Relaxed structures: R-3m NaN3(11-20) on I-42d CuGaS2(101)

3 cells of NaN3(11-20) on 3 of CuGaS2(101), with [1-100] along [11-1]; the film is strained by +4.7% and −4.9% in the plane and +0.8% along its normal. The learned potential PET-MAD placed the film on the substrate, for up to three pairs of terminations. DFT then relaxed up to 6 Å on each side of the interface, with the rest of the substrate held and the rest of the film rigid, and the same atoms of each slab alone.

The interface (30 Cu, 30 Ga, 99 N, 33 Na and 60 S atoms), relaxed in r2SCAN+rVV10:
252
Lattice="-2.6528 5.8653 0 -13.2638 -5.8653 0 0 0 56" pbc="T T F"
S -12.258 1.563 6.632
S -6.952 1.563 6.632
S -1.647 1.563 6.632
Cu -13.337 -5.598 7.186
Cu -10.684 0.267 7.186
Cu -5.378 0.267 7.186
Cu -13.569 -3.011 7.838
Cu -8.263 -3.011 7.838
Cu -5.611 2.854 7.838
S -14.495 -0.915 8.138
S -9.19 -0.915 8.138
S -3.884 -0.915 8.138
Ga -13.179 0.956 8.589
Ga -7.873 0.956 8.589
Ga -2.568 0.956 8.589
S -11.903 -3.18 9.295
S -9.251 2.685 9.295
S -3.945 2.685 9.295
Ga -10.619 -1.379 9.884
Ga -5.313 -1.379 9.884
Ga -2.66 4.486 9.884
S -11.946 0.38 10.469
S -6.64 0.38 10.469
S -1.335 0.38 10.469
Cu -13.263 -3.727 11.046
Cu -10.61 2.138 11.046
Cu -5.305 2.138 11.046
S -14.588 -1.967 11.645
S -9.282 -1.967 11.645
S -6.629 3.899 11.645
Cu -13.264 -0.2 12.237
Cu -7.958 -0.2 12.237
Cu -2.653 -0.2 12.237
S -11.937 -4.301 12.826
S -9.285 1.565 12.826
S -3.979 1.565 12.826
Ga -10.611 -2.533 13.42
Ga -7.958 3.332 13.42
Ga -2.653 3.332 13.42
S -11.94 -0.767 14.011
S -6.634 -0.767 14.011
S -3.982 5.098 14.011
Ga -13.264 -4.866 14.603
Ga -10.611 0.999 14.603
Ga -5.306 0.999 14.603
S -9.285 -3.099 15.196
S -6.632 2.767 15.196
S -1.326 2.767 15.196
Cu -13.264 -1.333 15.786
Cu -7.958 -1.333 15.786
Cu -5.306 4.532 15.786
S -14.588 0.433 16.377
S -9.282 0.433 16.377
S -3.977 0.433 16.377
Cu -10.611 -3.666 16.969
Cu -7.958 2.199 16.969
Cu -2.653 2.199 16.969
S -11.937 -1.901 17.558
S -6.632 -1.901 17.558
S -3.979 3.964 17.558
Ga -10.611 -0.134 18.152
Ga -5.306 -0.134 18.152
Ga -2.653 5.732 18.152
S -11.94 1.633 18.743
S -6.634 1.633 18.743
S -1.329 1.633 18.743
Ga -13.264 -2.466 19.334
Ga -7.958 -2.466 19.334
Ga -5.306 3.399 19.334
S -14.59 -0.699 19.928
S -9.285 -0.699 19.928
S -3.979 -0.699 19.928
Cu -13.264 1.066 20.517
Cu -7.958 1.066 20.517
Cu -2.653 1.066 20.517
S -11.935 -3.033 21.109
S -9.282 2.832 21.109
S -3.977 2.832 21.109
Cu -10.611 -1.267 21.701
Cu -5.306 -1.267 21.701
Cu -2.653 4.599 21.701
S -11.937 0.499 22.29
S -6.632 0.499 22.29
S -1.326 0.499 22.29
Ga -13.264 -3.599 22.883
Ga -10.611 2.266 22.883
Ga -5.306 2.266 22.883
S -14.593 -1.833 23.475
S -9.287 -1.833 23.475
S -6.634 4.032 23.475
Ga -13.253 -0.063 24.061
Ga -7.955 -0.068 24.094
Ga -2.648 -0.081 24.059
S -11.906 -4.15 24.64
S -9.301 1.694 24.684
S -3.992 1.666 24.664
Cu -2.677 3.44 25.232
Cu -7.972 3.469 25.246
Cu -10.586 -2.384 25.278
S -11.915 -0.595 25.822
S -3.971 5.22 25.828
S -6.659 -0.662 25.893
Cu -13.205 -4.798 26.386
Cu -5.26 1.052 26.494
Cu -10.593 1.152 26.528
S -14.462 -2.953 26.865
S -6.56 2.878 26.951
S -9.306 -2.942 27.091
Ga -13.29 -1.04 27.583
Ga -5.23 4.623 27.65
Ga -7.965 -1.176 27.746
Ga -2.91 2.408 28.135
S -12.039 -5.274 28.266
S -3.943 0.458 28.282
S -9.294 0.584 28.335
Ga -7.981 2.406 28.627
Ga -10.889 -3.361 28.686
S -6.578 -1.773 29.448
S -12.153 -1.638 29.382
S -3.934 3.893 29.36
N -6.898 1.886 30.282
N -9.982 -3.678 30.438
Na -14.643 -0.913 30.973
Na -4.755 0.826 31.049
N -7.631 1.412 31.102
Na -10.418 2.114 31.227
N -0.487 0.657 31.268
N -10.485 -3.092 31.355
N -1.583 0.296 31.473
N -2.68 -0.076 31.659
N -8.344 0.966 31.888
N -10.955 -2.542 32.248
N -3.074 2.851 32.845
N -1.964 3.226 32.772
N -6.576 -1.319 32.936
N -5.612 -0.655 32.871
N -4.186 2.477 32.922
N -7.544 -1.982 32.989
N -13.704 0.205 32.998
N -12.577 0.516 33.047
Na -6.085 3.979 33.016
Na -13.029 -3.951 33.101
N -11.453 0.855 33.086
Na -9.559 -0.579 33.274
N -6.879 2.33 34.637
N -0.649 0.275 34.735
Na -14.611 -1.212 34.807
Na -4.864 0.831 34.767
N -7.881 1.742 34.811
Na -8.29 -3.32 34.894
N -1.744 -0.13 34.861
N -12.587 -2.528 34.992
N -11.452 -2.239 35.044
N -2.835 -0.538 34.992
N -8.88 1.153 34.976
N -10.318 -1.956 35.083
Na -13.285 -4.163 36.674
N -7.726 -1.679 36.681
N -6.652 -1.231 36.675
N -5.577 -0.782 36.669
Na -9.748 -0.253 36.674
N -13.916 0.276 36.681
N -12.841 0.725 36.675
N -11.767 1.173 36.669
N -4.189 2.231 36.681
N -3.115 2.68 36.675
N -2.04 3.128 36.669
Na -6.211 3.657 36.674
Na -8.421 -3.185 38.463
N -12.59 -2.656 38.47
N -11.515 -2.208 38.464
N -10.441 -1.76 38.459
Na -14.611 -1.23 38.463
N -2.863 -0.701 38.47
N -1.788 -0.253 38.464
N -0.714 0.195 38.459
Na -4.884 0.725 38.463
N -9.053 1.254 38.47
N -7.978 1.702 38.464
N -6.904 2.15 38.459
N -5.577 -0.782 40.248
N -11.767 1.173 40.248
N -2.04 3.128 40.248
Na -13.285 -4.163 40.253
N -7.726 -1.679 40.259
N -6.652 -1.231 40.254
Na -9.748 -0.253 40.253
N -13.916 0.276 40.259
N -12.841 0.725 40.254
N -4.189 2.231 40.259
N -3.115 2.68 40.254
Na -6.211 3.657 40.253
Na -8.421 -3.185 42.042
N -12.59 -2.656 42.049
N -11.515 -2.208 42.043
N -10.441 -1.76 42.038
Na -14.611 -1.23 42.042
N -2.863 -0.701 42.049
N -1.788 -0.253 42.043
N -0.714 0.195 42.038
Na -4.884 0.725 42.042
N -9.053 1.254 42.049
N -7.978 1.702 42.043
N -6.904 2.15 42.038
Na -13.285 -4.163 43.831
N -7.726 -1.679 43.838
N -6.652 -1.231 43.833
N -5.577 -0.782 43.827
Na -9.748 -0.253 43.831
N -13.916 0.276 43.838
N -12.841 0.725 43.833
N -11.767 1.173 43.827
N -4.189 2.231 43.838
N -3.115 2.68 43.833
N -2.04 3.128 43.827
Na -6.211 3.657 43.831
Na -8.426 -3.186 45.616
Na -14.615 -1.231 45.616
Na -4.889 0.724 45.616
N -12.607 -2.658 45.684
N -11.522 -2.214 45.677
N -10.438 -1.768 45.669
N -2.88 -0.703 45.684
N -1.796 -0.259 45.677
N -0.711 0.187 45.669
N -9.07 1.252 45.684
N -7.985 1.696 45.677
N -6.901 2.142 45.669
N -7.768 -1.618 47.418
N -6.663 -1.232 47.412
N -5.558 -0.845 47.399
N -13.957 0.337 47.418
N -12.852 0.723 47.412
N -11.748 1.11 47.399
N -4.231 2.292 47.418
N -3.126 2.678 47.412
N -2.021 3.065 47.399
Na -13.303 -4.177 47.578
Na -9.766 -0.267 47.578
Na -6.229 3.643 47.578
Na -8.427 -3.194 49.093
Na -14.617 -1.239 49.093
Na -4.89 0.716 49.093
N -12.688 -2.474 49.344
N -11.538 -2.246 49.336
N -10.389 -2.017 49.319
N -2.961 -0.519 49.344
N -1.812 -0.291 49.336
N -0.662 -0.062 49.319
N -9.151 1.437 49.344
N -8.001 1.664 49.336
N -6.852 1.893 49.319

The strained slab of R-3m NaN3(11-20) alone (99 N and 33 Na atoms), relaxed in r2SCAN+rVV10:
132
Lattice="-2.6528 5.8653 0 -13.2638 -5.8653 0 0 0 32" pbc="T T F"
N -10.233 -1.933 6.924
N -0.504 0.004 6.925
N -6.703 2.025 6.917
N -12.529 -2.401 7.024
N -11.381 -2.167 6.972
N -2.814 -0.384 7.038
N -1.658 -0.191 6.979
N -8.992 1.522 7.028
N -7.847 1.773 6.972
Na -8.301 -3.154 7.161
Na -14.49 -1.213 7.16
Na -4.773 0.802 7.163
Na -13.193 -4.144 8.699
Na -9.659 -0.223 8.696
Na -6.135 3.723 8.7
N -6.576 -1.189 8.849
N -5.481 -0.776 8.806
N -11.657 1.141 8.813
N -1.923 3.078 8.815
N -7.672 -1.602 8.889
N -13.86 0.346 8.886
N -12.759 0.743 8.851
N -4.151 2.355 8.899
N -3.037 2.716 8.859
N -6.862 2.187 10.548
Na -8.382 -3.167 10.646
N -12.559 -2.633 10.628
N -11.474 -2.188 10.591
N -10.388 -1.744 10.552
Na -14.568 -1.217 10.646
N -2.845 -0.648 10.636
N -1.752 -0.224 10.595
N -0.658 0.199 10.554
Na -4.854 0.76 10.646
N -9.025 1.28 10.628
N -7.944 1.734 10.589
Na -13.27 -4.142 12.433
N -7.712 -1.658 12.44
N -6.637 -1.21 12.434
N -5.563 -0.762 12.428
Na -9.733 -0.232 12.433
N -13.902 0.297 12.44
N -12.827 0.745 12.434
N -11.752 1.193 12.428
N -4.175 2.252 12.44
N -3.1 2.7 12.434
N -2.026 3.149 12.428
Na -6.196 3.678 12.433
Na -8.407 -3.165 14.222
N -12.575 -2.636 14.229
N -11.501 -2.187 14.223
N -10.426 -1.739 14.218
Na -14.597 -1.21 14.222
N -2.848 -0.681 14.229
N -1.774 -0.232 14.223
N -0.699 0.216 14.218
Na -4.87 0.745 14.222
N -9.038 1.274 14.229
N -7.964 1.723 14.223
N -6.889 2.171 14.218
Na -13.27 -4.142 16.011
N -7.712 -1.658 16.018
N -6.637 -1.21 16.013
N -5.563 -0.762 16.007
Na -9.733 -0.232 16.011
N -13.902 0.297 16.018
N -12.827 0.745 16.013
N -11.752 1.193 16.007
N -4.175 2.252 16.018
N -3.1 2.7 16.013
N -2.026 3.149 16.007
Na -6.196 3.678 16.011
Na -8.407 -3.165 17.801
N -12.575 -2.636 17.808
N -11.501 -2.187 17.802
N -10.426 -1.739 17.796
Na -14.597 -1.21 17.801
N -2.848 -0.681 17.808
N -1.774 -0.232 17.802
N -0.699 0.216 17.796
Na -4.87 0.745 17.801
N -9.038 1.274 17.808
N -7.964 1.723 17.802
N -6.889 2.171 17.796
Na -13.27 -4.142 19.59
N -7.712 -1.658 19.597
N -6.637 -1.21 19.591
N -5.563 -0.762 19.586
Na -9.733 -0.232 19.59
N -13.902 0.297 19.597
N -12.827 0.745 19.591
N -11.752 1.193 19.586
N -4.175 2.252 19.597
N -3.1 2.7 19.591
N -2.026 3.149 19.586
Na -6.196 3.678 19.59
Na -8.411 -3.166 21.375
N -12.592 -2.637 21.443
N -11.508 -2.193 21.436
N -10.423 -1.747 21.428
Na -14.601 -1.21 21.375
N -2.866 -0.682 21.443
N -1.781 -0.238 21.436
N -0.697 0.208 21.428
Na -4.874 0.745 21.375
N -9.055 1.273 21.443
N -7.971 1.717 21.436
N -6.886 2.163 21.428
N -7.753 -1.598 23.177
N -6.648 -1.212 23.171
N -5.543 -0.825 23.158
N -13.943 0.357 23.177
N -12.838 0.743 23.171
N -11.733 1.131 23.158
N -4.216 2.313 23.177
N -3.111 2.699 23.171
N -2.006 3.086 23.158
Na -13.288 -4.157 23.337
Na -9.752 -0.246 23.337
Na -6.214 3.664 23.337
Na -8.413 -3.173 24.852
Na -14.603 -1.218 24.852
Na -4.876 0.737 24.852
N -12.674 -2.453 25.103
N -11.524 -2.225 25.095
N -10.375 -1.997 25.078
N -2.947 -0.498 25.103
N -1.797 -0.27 25.095
N -0.648 -0.041 25.078
N -9.136 1.457 25.103
N -7.987 1.685 25.095
N -6.838 1.914 25.078

The interface (30 Cu, 30 Ga, 99 N, 33 Na and 60 S atoms), relaxed in r2SCAN+rVV10:
252
Lattice="-2.6528 5.8653 0 -13.2638 -5.8653 0 0 0 56" pbc="T T F"
S -14.59 -0.834 6.613
S -9.284 -0.834 6.613
S -3.979 -0.834 6.613
S -11.998 -3.13 7.6
S -9.345 2.735 7.6
S -4.04 2.735 7.6
Ga -13.644 0.771 7.738
Ga -8.339 0.771 7.738
Ga -3.034 0.771 7.738
Ga -10.619 -1.472 8.292
Ga -5.313 -1.472 8.292
Ga -2.661 4.394 8.292
S -11.863 0.371 9.021
S -6.557 0.371 9.021
S -1.252 0.371 9.021
Cu -13.165 -3.69 9.481
Cu -10.512 2.175 9.481
Cu -5.207 2.175 9.481
S -14.603 -1.992 10.123
S -9.297 -1.992 10.123
S -6.644 3.873 10.123
Cu -13.297 -0.219 10.704
Cu -7.991 -0.219 10.704
Cu -2.686 -0.22 10.704
S -11.937 -4.296 11.315
S -9.284 1.569 11.315
S -3.979 1.569 11.315
Ga -10.611 -2.533 11.905
Ga -7.958 3.332 11.905
Ga -2.653 3.332 11.905
S -11.94 -0.767 12.496
S -6.634 -0.767 12.496
S -3.982 5.098 12.496
Ga -13.264 -4.866 13.088
Ga -10.611 0.999 13.088
Ga -5.306 0.999 13.088
S -9.285 -3.099 13.681
S -6.632 2.767 13.681
S -1.326 2.767 13.681
Cu -13.264 -1.333 14.271
Cu -7.958 -1.333 14.271
Cu -5.306 4.532 14.271
S -14.588 0.433 14.862
S -9.282 0.433 14.862
S -3.977 0.433 14.862
Cu -10.611 -3.666 15.454
Cu -7.958 2.199 15.454
Cu -2.653 2.199 15.454
S -11.937 -1.901 16.043
S -6.632 -1.901 16.043
S -3.979 3.964 16.043
Ga -10.611 -0.134 16.637
Ga -5.306 -0.134 16.637
Ga -2.653 5.732 16.637
S -11.94 1.633 17.228
S -6.634 1.633 17.228
S -1.329 1.633 17.228
Ga -13.264 -2.466 17.82
Ga -7.958 -2.466 17.82
Ga -5.306 3.399 17.82
S -14.59 -0.699 18.413
S -9.285 -0.699 18.413
S -3.979 -0.699 18.413
Cu -13.264 1.066 19.003
Cu -7.958 1.066 19.003
Cu -2.653 1.066 19.003
S -11.935 -3.033 19.594
S -9.282 2.832 19.594
S -3.977 2.832 19.594
Cu -10.611 -1.267 20.186
Cu -5.306 -1.267 20.186
Cu -2.653 4.599 20.186
S -11.937 0.499 20.775
S -6.632 0.499 20.775
S -1.326 0.499 20.775
Ga -13.264 -3.599 21.369
Ga -10.611 2.266 21.369
Ga -5.306 2.266 21.369
S -14.593 -1.833 21.96
S -9.287 -1.833 21.96
S -6.634 4.032 21.96
Ga -13.264 -0.067 22.552
Ga -7.958 -0.067 22.552
Ga -2.653 -0.067 22.552
S -11.937 -4.165 23.145
S -9.285 1.701 23.145
S -3.979 1.701 23.145
Cu -10.611 -2.4 23.734
Cu -7.958 3.466 23.734
Cu -2.653 3.466 23.734
S -11.94 -0.636 24.332
S -6.633 -0.643 24.328
S -3.943 5.258 24.304
Cu -10.576 1.1 24.945
Cu -5.319 1.126 24.894
Cu -13.252 -4.701 24.956
S -6.585 2.935 25.443
S -9.278 -3.009 25.508
S -1.349 2.92 25.526
Ga -7.933 -1.282 26.106
Ga -13.277 -1.201 26.107
Ga -2.633 -1.159 26.064
S -3.928 0.63 26.616
S -11.911 -5.26 26.724
S -9.204 0.537 26.689
Ga -7.789 2.28 27.262
Ga -10.506 -3.542 27.379
Ga -2.66 2.425 27.354
S -11.87 -1.73 27.85
S -6.562 -1.864 27.872
S -3.995 4.244 27.892
Cu -5.553 0.123 27.983
Cu -0.359 0.462 28.129
Cu -10.841 0.292 28.15
S -6.651 1.698 29.082
Cu -13.178 -2.865 29.182
Cu -10.14 2.535 29.246
S -9.536 -4.198 29.286
S -1.719 1.822 29.279
Cu -5.638 3.626 29.325
N -3.084 -0.977 30.867
N -12.659 -2.458 31.129
N -9.41 2.327 31.094
Na -14.767 -1.204 31.248
N -11.703 -1.788 31.337
N -2.041 -0.587 31.289
Na -5.092 0.739 31.263
N -10.759 -1.132 31.518
Na -8.87 -2.576 31.579
N -8.356 2.1 31.581
N -1.024 -0.208 31.709
N -7.334 1.843 32.076
N -13.912 0.359 32.844
N -4.216 2.344 32.833
Na -13.312 -4.089 32.93
N -12.943 0.989 33.045
N -3.126 2.754 32.986
N -5.561 -0.736 33.15
Na -9.829 0.326 33.139
N -2.04 3.165 33.139
Na -6.236 3.729 33.117
N -7.868 -1.148 33.194
N -6.715 -0.946 33.172
N -11.977 1.621 33.248
N -12.471 -2.501 34.661
N -2.749 -0.476 34.705
N -11.459 -1.922 34.803
Na -14.492 -1.026 34.834
N -1.663 -0.045 34.837
N -10.447 -1.346 34.942
Na -4.765 0.953 34.855
N -9.034 1.759 34.864
Na -8.42 -2.789 34.958
N -0.582 0.388 34.964
N -7.9 2.034 34.984
N -6.767 2.307 35.099
Na -13.109 -3.866 36.686
N -7.551 -1.382 36.693
N -6.476 -0.934 36.687
N -5.402 -0.486 36.682
Na -9.572 0.044 36.686
N -13.741 0.573 36.693
N -12.666 1.021 36.687
N -11.591 1.469 36.682
N -4.014 2.528 36.693
N -2.939 2.976 36.687
N -1.865 3.425 36.682
Na -6.035 3.954 36.686
Na -8.246 -2.889 38.476
N -12.414 -2.36 38.482
N -11.34 -1.911 38.477
N -10.265 -1.463 38.471
Na -14.436 -0.934 38.476
N -2.687 -0.405 38.482
N -1.613 0.044 38.477
N -0.538 0.492 38.471
Na -4.709 1.022 38.476
N -8.877 1.55 38.482
N -7.803 1.999 38.477
N -6.728 2.447 38.471
Na -13.109 -3.866 40.265
N -7.551 -1.382 40.272
N -6.476 -0.934 40.266
N -5.402 -0.486 40.261
Na -9.572 0.044 40.265
N -13.741 0.573 40.272
N -12.666 1.021 40.266
N -11.591 1.469 40.261
N -4.014 2.528 40.272
N -2.939 2.976 40.266
N -1.865 3.425 40.261
Na -6.035 3.954 40.265
N -10.265 -1.463 42.05
N -0.538 0.492 42.05
N -6.728 2.447 42.05
Na -8.246 -2.889 42.054
N -12.414 -2.36 42.061
N -11.34 -1.911 42.056
Na -14.436 -0.934 42.054
N -2.687 -0.405 42.061
N -1.613 0.044 42.056
Na -4.709 1.022 42.054
N -8.877 1.55 42.061
N -7.803 1.999 42.056
Na -13.109 -3.866 43.844
N -6.476 -0.934 43.845
N -5.402 -0.486 43.839
Na -9.572 0.044 43.844
N -12.666 1.021 43.845
N -11.591 1.469 43.839
N -2.939 2.976 43.845
N -1.865 3.425 43.839
Na -6.035 3.954 43.844
N -7.551 -1.382 43.851
N -13.741 0.573 43.851
N -4.014 2.528 43.851
Na -8.25 -2.889 45.629
Na -14.44 -0.934 45.629
Na -4.713 1.021 45.629
N -12.432 -2.361 45.696
N -11.347 -1.917 45.689
N -10.262 -1.471 45.682
N -2.705 -0.406 45.696
N -1.62 0.038 45.689
N -0.536 0.484 45.682
N -8.895 1.549 45.696
N -7.81 1.993 45.689
N -6.725 2.439 45.682
N -7.592 -1.322 47.431
N -6.487 -0.936 47.424
N -5.382 -0.549 47.411
N -13.782 0.633 47.431
N -12.677 1.019 47.424
N -11.572 1.406 47.411
N -4.055 2.589 47.431
N -2.95 2.974 47.424
N -1.845 3.362 47.411
Na -13.127 -3.88 47.59
Na -9.59 0.03 47.59
Na -6.053 3.94 47.59
Na -8.252 -2.897 49.105
Na -14.442 -0.942 49.105
Na -4.715 1.013 49.105
N -11.363 -1.949 49.348
N -10.214 -1.721 49.332
N -1.636 0.006 49.348
N -0.487 0.235 49.332
N -7.826 1.961 49.348
N -6.677 2.19 49.332
N -12.512 -2.177 49.357
N -2.786 -0.222 49.357
N -8.976 1.733 49.357
